Relaxed structures: CdTi on amorphous SiO2

The learned potential PET-MAD made the oxide and the electrode by melting and quenching. DFT then relaxed the atoms toward forces of 0.1 eV/Å.

A periodic stack of oxide and electrode (Cd31O68Si34Ti31), relaxed in r2SCAN:
164
Lattice="10.5 0 0 0 10.5 0 0 0 26.4135" pbc="T T T"
Si 4.691 1.453 0.035
Si 1.549 7.643 0.136
O 5.819 8.078 0.193
O 3.294 2.189 0.334
O 1.086 6.089 0.256
Si 4.342 8.805 0.343
O 8.286 9.211 0.38
O 7.612 3.534 0.557
Si 2.062 2.913 1.079
Si 7.196 8.258 1.075
O 5.772 1.727 1.199
O 1.145 8.593 1.391
O 8.009 6.922 1.591
Si 7.121 2.452 1.728
O 1.136 1.878 1.898
O 3.986 8.928 1.906
O 8.221 1.295 2.101
O 2.643 4.004 2.14
O 6.648 8.935 2.429
Si 0.875 9.17 2.906
O 9.804 9.694 2.882
Si 5.134 9.078 2.992
Si 8.289 6.551 3.143
O 6.729 3.135 3.162
Si 8.89 0.479 3.366
Si 1.057 1.522 3.476
O 1.661 10.491 3.498
O 9.469 5.462 3.612
O 5.13 0.042 3.651
Si 2.815 3.954 3.758
O 6.899 6.073 3.836
O 1.439 7.944 3.829
O 10.021 1.476 4.014
O 4.835 7.887 4.008
O 4.32 3.539 4.144
O 8.928 7.655 4.226
O 1.869 2.698 4.278
O 2.485 5.437 4.346
O 7.717 0.097 4.46
Si 5.834 3.152 4.532
Si 6.14 0.21 4.917
Si 1.989 6.882 4.935
Si 9.611 6.367 5.036
O 5.899 1.743 5.367
Si 6.873 5.77 5.451
O 6.38 4.247 5.59
Si 4.805 7.961 5.615
O 0.566 6.516 5.715
O 3.199 7.558 5.855
O 5.575 9.462 5.902
O 8.407 5.895 6.051
O 5.834 6.816 6.159
Cd 2.607 1.64 7.373
Cd 7.07 8.82 8.207
Cd 10.481 1.899 8.641
Cd 5.027 2.979 8.813
Cd 4.606 10.404 8.788
Cd 7.451 1.388 8.918
Cd 2.553 4.401 8.906
Cd 10.095 4.712 9.307
Cd 3.217 7.863 9.296
Cd 1.151 9.892 9.393
Cd 5.149 5.907 9.659
Ti 7.349 4.168 9.905
Cd 8.329 6.969 10.043
Ti 2.737 1.762 10.141
Cd 8.908 9.841 10.375
Cd 1.517 6.176 10.839
Ti 6.002 8.563 10.771
Ti 9.121 2.391 11.034
Ti 5.654 1.081 11.253
Ti 3.323 9.788 11.419
Ti 1.314 3.456 11.523
Ti 4.167 3.981 11.691
Ti 0.462 8.488 11.897
Ti 9.176 5.201 12.046
Ti 0.713 0.652 12.155
Ti 6.316 5.91 12.349
Ti 6.954 3.265 12.365
Ti 3.732 7.083 12.354
Ti 7.965 0.33 12.825
Ti 3.292 1.687 12.793
Ti 8.084 8.032 12.882
Ti 5.45 9.229 13.219
Ti 10.039 3.023 13.363
Ti 0.997 6.577 13.674
Ti 2.371 9.162 13.865
Ti 2.282 4.071 14.019
Ti 5.855 1.397 14.154
Ti 10.106 9.553 14.266
Ti 5.111 4.366 14.424
Ti 7.843 4.552 14.472
Cd 1.113 1.388 14.943
Ti 3.433 6.557 14.938
Ti 6.289 6.868 14.974
Ti 7.484 9.623 15.133
Ti 8.537 1.689 15.239
Cd 9.073 7.073 15.354
Cd 10.344 4.47 15.705
Cd 3.651 2.148 15.927
Cd 4.636 9.359 15.882
Cd 1.146 7.862 16.367
Cd 6.245 2.962 16.708
Cd 2.227 5.133 17.096
Ti 7.723 5.37 17.147
Cd 2.314 10.333 17.102
Cd 9.882 10.377 17.087
Cd 4.95 5.524 17.23
Cd 6.945 0.307 17.624
Cd 1.07 2.47 17.689
Cd 6.553 7.952 17.712
Cd 8.699 2.733 18.136
Cd 9.322 7.719 18.364
Cd 10.264 5.059 18.651
O 2.609 9.865 20.215
O 2.627 2.221 20.382
O 3.924 4.717 20.388
O 7.147 0.578 20.498
O 4.28 7.474 20.529
O 9.251 9.261 20.682
O 5.102 2.429 20.93
Si 3.806 8.992 20.948
Si 2.244 0.775 21.018
O 4.91 10.201 20.994
Si 3.7 3.251 21.082
O 0.639 0.733 21.203
Si 5.795 1.038 21.314
Si 4.209 6.028 21.342
Si 7.893 9.916 21.369
Si 10.175 10.097 21.79
O 6.83 8.882 22.037
O 5.515 5.582 22.278
O 2.933 6.085 22.366
O 8.828 0.216 22.487
O 3.024 0.769 22.476
O 3.258 8.721 22.457
O 3.172 3.541 22.612
O 6.354 1.273 22.828
O 0.458 9.166 22.841
Si 3.409 9.996 23.436
Si 2.879 4.902 23.487
Si 6.238 8.772 23.568
Si 5.584 5.777 23.934
O 4.993 9.833 23.87
O 5.57 7.386 23.977
Si 6.709 1.777 24.32
O 7.717 3.043 24.322
O 1.464 4.94 24.277
O 7.63 8.893 24.378
Si 0.718 9.427 24.419
O 4.173 5.144 24.478
O 2.227 10.055 24.562
O 6.821 5.288 24.902
O 9.963 10.265 25.029
O 5.289 2.063 25.063
O 0.723 8.045 25.217
O 7.489 0.741 25.291
Si 8.402 9.928 25.349
O 9.462 4.792 25.448
Si 7.927 4.184 25.465
Si 0.597 4.88 25.671
O 3.141 7.876 26.185
O 4.429 10.358 26.301
O 1.068 3.53 26.398

A periodic stack of oxide and electrode (Cd31O68Si34Ti31), relaxed in r2SCAN:
164
Lattice="10.5 0 0 0 10.5 0 0 0 27.2799" pbc="T T T"
O 1.229 5.825 0.049
O 3.435 10.477 0.227
O 2.467 3.522 0.729
O 5.095 8.536 0.957
O 9.842 7.494 1.13
Si 6.473 7.721 1.121
Si 0.319 6.221 1.342
O 7.633 8.788 1.454
Si 4.047 9.655 1.454
O 9.981 4.849 1.591
O 1.486 1.28 2.012
O 9.867 10.028 2.035
Si 9.108 8.599 2.084
O 2.793 8.825 2.065
Si 2.226 2.744 2.153
O 6.309 6.579 2.292
O 4.779 0.263 2.389
O 9.678 2.245 2.479
O 1.234 6.7 2.606
Si 0.042 0.857 2.678
Si 10.152 3.774 2.8
O 3.605 2.512 2.959
O 3.751 6.494 2.989
Si 2.521 7.563 3.041
O 1.255 3.66 3.082
Si 5.234 6.896 3.46
Si 4.348 1.226 3.61
O 8.896 8.007 3.586
O 5.328 8.534 3.75
O 9.397 4.507 3.993
O 0.284 0.421 4.235
O 5.588 1.835 4.48
O 2.4 8.241 4.509
O 3.403 0.34 4.577
O 8.322 1.88 4.717
O 7.038 4.119 5.108
O 5.513 6.582 5.055
Si 6.856 2.479 5.202
Si 8.636 7.932 5.189
Si 8.562 4.736 5.339
Si 5.625 8.225 5.355
Si 2.978 9.496 5.383
O 8.639 6.344 5.649
O 7.183 8.565 5.663
Si 0.17 10.29 5.73
O 9.777 8.92 5.809
O 4.37 8.949 6.13
Si 8.859 2.091 6.285
O 1.679 9.949 6.267
O 9.287 3.695 6.43
O 9.965 0.975 6.642
O 7.253 2.057 6.787
Cd 10.485 4.579 8.872
Cd 10.292 7.446 8.914
Cd 7.926 8.856 8.854
Cd 6.055 6.741 9.033
Cd 5.157 9.551 8.961
Cd 4.523 1.864 9.438
Cd 7.627 1.049 9.488
Cd 2.168 6.391 9.898
Cd 10.337 10.152 10.255
Cd 1.935 3.071 10.363
Cd 4.685 4.703 10.405
Cd 2.745 10.221 10.454
Cd 9.761 2.55 10.916
Cd 6.78 3.06 11.31
Cd 7.685 5.823 11.293
Cd 4.304 7.656 11.341
Cd 5.882 0.176 11.69
Cd 10.435 5.514 11.84
Cd 8.829 8.329 11.893
Ti 3.769 2.495 12.297
Ti 1.316 8.207 12.429
Ti 2.825 5.317 12.486
Ti 1.081 0.546 12.691
Ti 8.483 0.853 12.789
Ti 3.616 9.892 13.136
Ti 5.727 5.312 13.226
Ti 1.261 3.285 13.347
Ti 6.386 8.17 13.444
Ti 8.621 3.663 13.484
Ti 5.948 2.385 13.96
Ti 3.71 7.401 14.075
Ti 8.47 6.362 14.234
Ti 9.657 9.504 14.295
Ti 0.959 5.934 14.36
Ti 6.061 10.461 14.51
Ti 3.197 1.398 14.733
Ti 3.91 4.098 14.76
Ti 0.04 1.742 14.927
Ti 1.72 9.253 14.909
Ti 8.172 1.608 15.547
Ti 6.857 4.238 15.497
Ti 5.702 6.677 15.704
Ti 9.76 4.326 15.878
Ti 4.311 9.224 16.105
Ti 10.427 7.569 16.176
Cd 7.631 8.821 16.155
Ti 1.869 3.567 16.297
Ti 2.847 6.357 16.369
Ti 5.331 1.656 16.535
Ti 10.363 10.357 16.804
Cd 2.421 0.965 17.443
Cd 8.084 6.158 17.451
Cd 4.614 4.401 17.56
Ti 10.196 2.397 17.756
Cd 2.011 8.634 17.914
Cd 7.289 3.306 18.057
Cd 0.656 5.545 18.1
Cd 7.79 0.427 18.291
Cd 4.591 7.269 18.444
Cd 4.891 10.263 18.747
Cd 9.642 8.362 18.771
Cd 6.943 8.339 19.521
O 10.416 2.697 19.97
O 2.224 1.715 20.935
O 4.7 0.548 21.109
Si 0.628 1.635 21.095
O 8.305 3.861 21.137
O 5.839 5.31 21.09
O 0.125 0.11 21.239
Si 9.909 3.711 21.242
O 10.408 7.848 21.351
Si 3.663 1.756 21.631
O 4.331 3.199 21.585
O 0.025 5.182 21.614
Si 7.299 4.972 21.787
O 8.208 6.294 21.993
Si 9.815 6.548 22.161
Si 0.034 9.284 22.164
O 0.061 2.628 22.287
Si 5.061 4.451 22.288
Si 4.699 10.391 22.634
O 3.988 8.946 22.774
O 3.639 1.084 23.133
O 6.52 4.222 23.052
O 1.36 9.194 23.091
O 9.161 9.294 23.053
O 3.973 5.106 23.259
O 6.09 10.485 23.443
O 9.994 6.959 23.753
Si 2.725 8.688 23.792
O 2.65 7.126 24.196
Si 9.053 8.209 24.287
O 7.619 7.512 24.543
O 10.264 1.194 24.556
Si 3.685 5.947 24.616
Si 6.211 0.067 25.077
O 5.097 6.622 25.053
O 3.035 9.531 25.122
O 7.694 0.609 25.484
Si 6.344 7.52 25.544
O 9.482 9.177 25.541
Si 9.303 0.319 25.601
O 4.925 0.916 25.605
O 3.038 4.953 25.733
O 5.958 9.084 25.663
O 2.217 1.419 25.754
Si 0.661 1.848 25.808
Si 3.416 0.36 25.962
O 0.764 3.465 26.029
Si 1.879 4.432 26.771
O 10.132 1.031 26.861
O 6.779 6.974 27.002

A periodic stack of oxide and electrode (Cd31O68Si34Ti31), relaxed in r2SCAN:
164
Lattice="10.5 0 0 0 10.5 0 0 0 27.4914" pbc="T T T"
Si 3.117 5.37 0.149
O 0.765 2.149 0.32
Si 1.726 9.607 0.291
O 1.57 5.551 0.629
Si 0.45 6.728 0.574
O 1.175 8.154 0.649
O 6.506 8.309 1.218
O 3.945 4.504 1.265
Si 3.998 2.868 1.391
O 1.654 0.054 1.599
Si 1.272 1.626 1.786
O 9.888 6.714 1.78
O 2.627 2.431 2.146
O 5.237 2.192 2.168
O 7.092 0.209 2.362
Si 6.919 9.078 2.581
O 0.109 1.819 2.902
Si 6.313 1.443 3.118
O 8.341 8.435 3.133
Si 9.486 7.257 3.247
O 5.58 8.872 3.503
O 7.197 2.673 3.721
O 8.836 5.991 4.011
O 0.393 7.571 4.07
O 3.233 10.427 4.28
O 5.691 0.711 4.429
Si 10.451 2.255 4.472
O 10.488 3.886 4.513
Si 4.765 9.866 4.521
O 4.737 4.567 4.905
Si 9.535 5.055 5.127
O 2.329 5.734 5.119
O 1.198 1.562 5.203
O 9.027 1.877 5.25
Si 7.683 2.857 5.266
Si 1.179 6.897 5.367
Si 2.651 0.89 5.506
O 3.741 2.108 5.56
O 8.265 4.29 5.797
Si 4.754 3.268 5.934
Si 3.734 5.439 5.903
O 4.654 9.114 5.929
O 10.452 6.024 6.074
O 6.303 2.74 6.197
O 1.96 8.049 6.188
O 4.18 6.782 6.622
Si 3.505 8.326 6.838
O 2.603 0.1 6.883
O 3.905 4.188 7.065
Cd 2.01 0.807 8.817
Cd 7.364 2.238 9
Cd 7.943 5.295 9.004
Cd 10.236 3.432 9.224
Cd 3.996 8.756 9.3
Cd 2.916 3.534 9.383
Cd 9.708 0.342 9.585
Cd 9.153 8.07 10.269
Cd 6.36 7.406 10.365
Cd 3.882 6.043 10.503
Cd 7.067 10.281 10.598
Cd 0.812 5.709 10.906
Cd 1.554 9.225 10.966
Cd 5.789 3.527 11.226
Ti 0.919 1.952 11.333
Ti 8.763 2.426 11.616
Cd 3.813 1.25 11.767
Ti 8.268 5.748 11.853
Cd 4.698 9.085 12.128
Ti 2.86 4.094 12.248
Ti 9.755 10.249 12.551
Ti 10.209 7.545 12.797
Ti 5.542 5.936 12.953
Ti 7.55 8.509 13.005
Ti 10.454 4.085 13.139
Ti 2.659 7.043 13.105
Ti 6.833 0.941 13.153
Ti 7.494 3.812 13.457
Ti 1.977 9.743 13.672
Ti 2.066 2.095 13.92
Ti 4.763 2.87 13.986
Ti 9.526 1.698 14.254
Ti 8.105 6.577 14.585
Ti 4.935 7.704 14.585
Ti 3.268 5.006 14.807
Ti 4.718 0.072 15.066
Cd 0.568 6.055 15.051
Ti 10.095 8.854 15.082
Ti 7.56 10.047 15.382
Ti 6.622 2.07 15.695
Ti 1.131 0.531 15.837
Cd 5.927 5.002 15.789
Ti 2.457 8.098 15.81
Ti 0.86 3.261 15.853
Cd 8.715 4.065 15.942
Ti 3.779 2.594 16.497
Ti 5.573 8.139 17.014
Ti 9.123 1.193 17.395
Ti 6.299 0.419 17.646
Cd 2.191 5.001 17.584
Cd 10.36 6.734 17.605
Cd 3.471 10.274 17.622
Cd 8.315 8.762 17.822
Cd 0.648 9.415 18.038
Cd 7.583 5.987 18.179
Cd 1.49 1.908 18.299
Cd 9.79 3.97 18.498
Cd 4.887 5.165 18.461
Ti 7.062 2.972 18.577
Cd 3.101 7.535 18.63
Cd 4.235 2.355 19.213
Cd 5.794 8.638 19.67
Si 9.716 1.005 20.155
O 6.575 2.357 20.305
O 0.058 2.468 20.609
O 0.303 10.298 20.764
O 0.681 7.604 21.096
O 8.542 0.963 21.357
O 1.15 4.849 21.355
Si 7.011 1.424 21.548
O 6.003 0.09 21.58
Si 0.424 3.433 21.837
Si 0.411 9.076 21.82
Si 1.147 6.341 22.036
O 9.479 8.976 22.549
O 2.61 6.768 22.629
O 9.632 3.909 22.738
O 4.324 8.804 22.697
O 1.385 2.599 22.856
O 1.673 9.197 22.884
Si 5.592 9.772 22.95
O 6.771 2.147 23.001
O 0.08 6.285 23.263
Si 2.924 8.223 23.314
O 6.911 8.908 23.337
Si 8.475 9.053 23.788
Si 10 4.938 23.958
O 5.183 0.387 24.057
Si 5.976 1.787 24.375
Si 1.243 2.751 24.466
O 8.642 10.46 24.567
O 0.754 4.276 24.763
O 8.841 7.878 24.8
O 5.03 2.995 24.872
O 8.757 5.29 24.922
O 3.102 8.041 24.92
O 0.129 1.819 25.147
O 2.609 2.308 25.16
O 6.886 1.495 25.672
Si 8.786 6.652 25.82
Si 3.802 3.056 25.926
Si 8.009 0.398 25.999
O 3.318 4.564 26.241
O 5.399 8.345 26.2
Si 3.817 8.148 26.382
Si 0.098 1.235 26.647
O 0.813 10.283 26.631
O 10.14 6.584 26.683
O 7.555 9.563 26.748
O 7.494 6.866 26.762
O 9.044 1.092 27.008
Si 6.721 8.251 27.12
O 3.221 9.417 27.193
O 4.085 2.317 27.343
O 3.673 6.845 27.33

A periodic stack of oxide and electrode (Cd31O68Si34Ti31), relaxed in r2SCAN:
164
Lattice="10.5 0 0 0 10.5 0 0 0 26.7981" pbc="T T T"
O 4.043 9.093 0.04
Si 8.016 4.376 0.243
O 6.729 5.347 0.28
O 0.633 3.073 0.714
Si 5.233 5.779 0.714
O 9.344 5.065 0.852
O 9.237 9.686 1.018
O 3.185 2.547 1.086
O 7.777 3.047 1.129
O 1.382 5.532 1.32
Si 0.194 4.438 1.477
O 5.208 7.2 1.498
Si 4.11 8.396 1.518
O 4.628 4.664 1.702
O 2.67 7.779 1.895
O 5.544 2.215 2.073
Si 4.236 3.163 2.138
O 0.03 7.63 2.104
Si 1.437 6.843 2.281
Si 9.898 9.092 2.366
Si 7.048 2.613 2.504
O 4.492 9.527 2.58
O 0.6 9.96 2.989
O 0.003 4.212 3.083
O 7.931 1.454 3.231
O 8.672 9.107 3.421
O 3.603 3.248 3.62
O 6.909 3.838 3.588
O 7.959 6.584 3.728
O 1.506 1.704 3.771
O 1.529 6.248 3.801
Si 4.988 9.713 4.105
Si 7.716 8.134 4.24
Si 0.833 0.339 4.336
O 5.418 0.761 4.325
O 6.227 8.671 4.312
Si 0.674 4.977 4.359
Si 2.498 2.643 4.636
Si 8.485 1.362 4.771
O 9.871 0.648 4.943
Si 7.181 3.711 5.191
O 1.618 3.941 5.196
Si 8.503 6.158 5.229
O 3.877 9.445 5.213
O 8.588 2.897 5.316
O 9.992 5.555 5.321
O 1.627 10.221 5.562
O 7.445 0.641 5.802
Si 5.882 1.204 5.84
O 3.093 1.765 5.84
O 8.327 7.721 5.761
O 6.008 2.85 5.898
O 7.417 5.15 5.885
Si 3.163 0.067 6.279
O 4.961 0.533 6.93
Cd 1.697 4.097 8.069
Cd 8.355 8.906 8.054
Cd 9.16 1.294 8.277
Cd 5.581 7.938 8.348
Cd 4.623 4.96 8.55
Cd 2.625 7.053 8.7
Cd 3.281 9.904 8.752
Cd 10.319 6.683 9.179
Cd 0.488 9.75 9.433
Cd 6.776 2.944 9.458
Cd 9.59 3.812 9.767
Cd 7.315 5.959 9.807
Cd 4.009 2.164 9.958
Cd 1.227 1.902 10.286
Cd 5.91 10.059 10.417
Ti 1.824 4.983 10.801
Ti 4.347 7.659 10.963
Cd 8.796 8.501 10.95
Cd 8.563 1.303 11.193
Ti 5.059 4.539 11.351
Ti 1.54 7.773 11.472
Ti 3.062 10.354 11.63
Ti 9.523 5.808 11.773
Ti 5.895 1.867 12.139
Ti 7.559 4.019 12.148
Ti 0.296 10.412 12.313
Ti 6.678 6.783 12.448
Ti 2.885 3.088 12.524
Ti 0.038 3.152 12.587
Ti 3.491 6.035 12.906
Ti 7.376 9.89 12.928
Ti 1.043 5.694 13.535
Ti 9.937 7.947 13.534
Ti 4.9 8.586 13.684
Ti 2.002 8.992 13.865
Cd 4.191 0.856 14.036
Ti 5.404 3.488 13.961
Ti 8.369 2.126 14.063
Ti 8.622 5.106 14.343
Ti 1.401 1.357 14.447
Ti 7.504 7.86 14.701
Ti 9.534 10.307 14.714
Ti 5.67 5.87 14.827
Ti 2.873 4.076 15.175
Ti 6.841 0.301 15.396
Ti 0.096 3.523 15.398
Cd 2.981 7.031 15.697
Ti 10.348 6.722 15.907
Cd 7.13 3.403 16.33
Cd 3.456 10.003 16.378
Cd 4.518 2.144 16.726
Cd 5.602 8.265 16.747
Cd 0.777 9.379 16.727
Ti 9.138 1.357 16.759
Ti 8.448 8.987 16.94
Cd 7.599 6.177 17.052
Cd 1.616 1.974 17.271
Cd 4.7 5.007 17.363
Cd 1.731 5.147 17.576
Cd 9.484 4.165 17.928
Cd 6.428 0.395 18.099
Cd 10.17 7.134 18.596
O 5.452 4.412 19.826
O 3.16 2.674 20.821
O 8.045 3.611 20.818
O 0.378 3.69 20.928
Si 4.258 3.933 20.916
Si 6.634 4.432 21.053
O 2.968 4.971 21.136
O 9.637 1.458 21.412
Si 1.95 3.676 21.432
O 0.547 9.573 21.43
Si 9.445 3.073 21.524
O 7.008 5.946 21.517
O 9.176 7.451 21.643
O 5.47 3.785 22.057
Si 10.368 0.329 22.304
Si 10.202 8.488 22.351
Si 7.931 6.824 22.522
O 1.82 3.397 23.017
O 9.225 3.402 23.082
O 9.382 9.748 23.072
O 7.222 8.084 23.248
O 0.837 0.982 23.427
O 0.573 7.647 23.422
O 8.505 5.865 23.68
O 2.836 5.527 23.938
Si 9.21 4.527 24.243
Si 1.781 4.364 24.301
O 3.839 7.837 24.469
O 5.509 9.845 24.481
O 0.256 4.839 24.585
Si 6.87 8.899 24.608
O 1.673 9.488 24.909
Si 1.061 0.475 24.967
Si 0.903 8.064 24.97
Si 3.231 6.51 25.142
Si 4.751 8.746 25.435
O 7.931 9.756 25.427
O 8.368 3.989 25.501
O 10.143 0.455 25.726
O 2.367 3.796 25.677
O 6.148 7.881 25.676
O 1.801 6.993 25.761
O 10.023 8.267 25.775
O 2.024 1.343 25.892
O 4.226 5.897 26.238
Si 9.315 9.663 26.216
Si 2.038 2.68 26.79

A periodic stack of oxide and electrode (Cd31O68Si34Ti31), relaxed in r2SCAN:
164
Lattice="10.5 0 0 0 10.5 0 0 0 27.3844" pbc="T T T"
Si 0.663 0.462 0.044
O 5.602 4.481 0.263
Si 0.642 6.144 0.486
O 1.286 1.872 0.65
Si 0.328 3.198 0.83
O 7.388 9.727 0.94
O 4.562 8.164 0.992
O 0.833 4.685 1.182
O 0.831 9.804 1.159
O 0.226 7.259 1.592
Si 5.494 5.195 1.7
O 6.737 6.308 1.839
O 4.016 5.827 1.916
O 9.723 2.893 1.992
Si 0.942 8.577 2.226
Si 3.913 7.428 2.278
O 6.093 0.651 2.544
O 2.454 8.08 2.531
Si 7.385 10.141 2.475
O 8.853 0.263 2.818
O 6.066 4.388 3.03
O 8.729 5.019 3.224
Si 7.222 5.574 3.244
Si 9.483 3.614 3.428
O 7.122 8.932 3.517
O 4.787 7.575 3.609
O 0.238 9.136 3.595
Si 5.335 0.822 3.945
Si 10.004 0.049 3.957
O 0.683 1.205 4.102
O 4.151 1.914 4.128
O 0.427 3.81 4.161
O 8.608 2.697 4.446
Si 6.147 7.961 4.403
O 7.019 6.554 4.5
O 4.769 9.934 4.566
O 6.525 1.268 4.957
Si 0.882 2.54 5.069
O 9.183 0.226 5.377
Si 3.674 1.98 5.708
O 2.322 2.857 5.712
Si 8.875 1.796 5.789
O 5.863 8.33 5.961
O 3.384 0.516 6.301
O 10.331 2.347 6.319
Si 4.556 9.657 6.252
Si 6.244 1.524 6.532
O 4.969 2.565 6.584
O 7.749 1.993 6.961
O 5.78 0.083 7.124
Cd 7.112 7.608 7.816
Cd 2.85 8.673 8.004
Cd 4.591 6.3 8.334
Cd 0.54 0.12 8.369
Cd 1.603 6.111 8.722
Cd 1.609 2.976 9.291
Cd 9.19 6.194 9.44
Cd 5.442 9.784 9.35
Cd 6.544 4.318 9.589
Cd 4.527 2.173 9.838
Cd 8.512 9.354 9.908
Cd 9.342 3.23 10.08
Ti 0.911 8.51 10.257
Ti 3.599 5.041 10.638
Ti 6.581 6.994 10.636
Cd 7.212 1.435 10.864
Ti 3.695 7.955 10.899
Ti 0.198 0.931 11.033
Ti 2.891 10.48 10.976
Ti 0.749 5.102 11.274
Ti 2.535 2.547 11.872
Ti 9.585 7.475 11.974
Ti 6.059 9.268 12.007
Ti 8.101 4.812 12.137
Ti 5.323 3.72 12.21
Ti 4.852 6.461 12.745
Ti 8.73 10.077 12.71
Ti 1.823 7.184 12.894
Ti 1.021 9.802 12.934
Cd 5.026 1.139 13.137
Ti 10.494 2.866 13.109
Ti 2.679 4.622 13.193
Ti 7.486 7.23 13.421
Ti 7.748 2.308 13.524
Ti 3.731 9.117 13.461
Ti 10.234 5.614 13.77
Ti 2.297 1.202 14.304
Ti 6.446 4.742 14.397
Ti 9.762 8.411 14.576
Ti 7.209 9.918 14.735
Ti 9.914 0.794 14.9
Ti 4.257 3.242 15.092
Ti 8.922 3.898 15.342
Ti 2.927 6.1 15.3
Cd 5.295 7.801 15.431
Ti 1.899 9.005 15.444
Cd 1.232 3.594 15.533
Cd 4.506 0.161 15.892
Cd 6.785 2.135 16.187
Cd 7.997 6.787 16.22
Cd 0.384 6.369 16.544
Cd 5.463 5.184 17.035
Cd 1.733 1.026 17.095
Cd 9.366 9.457 17.173
Cd 9.432 1.901 17.687
Cd 2.781 4.447 17.744
Cd 3.111 7.483 17.831
Cd 8.23 4.524 18.044
Cd 4.512 2.156 18.135
Cd 7.026 0.023 18.54
Cd 6.079 7.702 18.49
Cd 4.137 9.926 18.928
O 8.749 4.375 20.416
O 0.693 2.963 20.793
O 0.645 5.697 20.75
Si 10.317 4.309 21.047
O 1.895 0.53 21.762
O 1.904 8.169 21.797
Si 0.989 1.894 22.023
Si 8.155 4.701 21.975
Si 1.341 6.605 21.975
O 8.056 6.31 22.087
O 9.018 8.734 22.108
O 9.996 1.165 22.2
O 6.83 3.97 22.512
O 2.478 5.546 22.479
O 9.632 4.241 22.57
Si 1.786 9.615 22.627
Si 9.475 10.19 22.757
Si 9.067 7.296 22.906
O 0.104 6.79 22.98
O 1.757 2.937 23.11
O 4.272 3.715 23.332
O 0.364 9.68 23.447
O 8.075 0.017 23.468
Si 2.731 4.255 23.469
Si 5.831 3.432 23.712
O 2.843 9.779 23.84
O 6.177 1.847 23.942
O 8.611 7.141 24.443
Si 7.463 1.046 24.53
O 8.667 2.093 24.872
O 2.509 5 24.931
O 6.16 4.189 25.086
O 1.96 7.758 25.123
Si 2.408 9.334 25.35
Si 2.678 6.414 25.747
O 7.193 0.199 25.881
O 4.242 6.789 25.988
Si 8.752 6.865 26.035
O 1.356 10.36 26.071
O 6.181 8.408 26.34
O 3.727 9.368 26.267
Si 8.989 2.31 26.442
O 7.649 5.756 26.479
Si 6.8 4.38 26.558
O 10.135 6.246 26.606
O 8.684 8.39 26.602
O 10.166 3.367 26.731
Si 4.673 8.157 26.772
Si 7.399 9.356 26.785
O 7.642 3.046 27.007
O 9.601 0.897 27.067
O 2.109 6.375 27.254
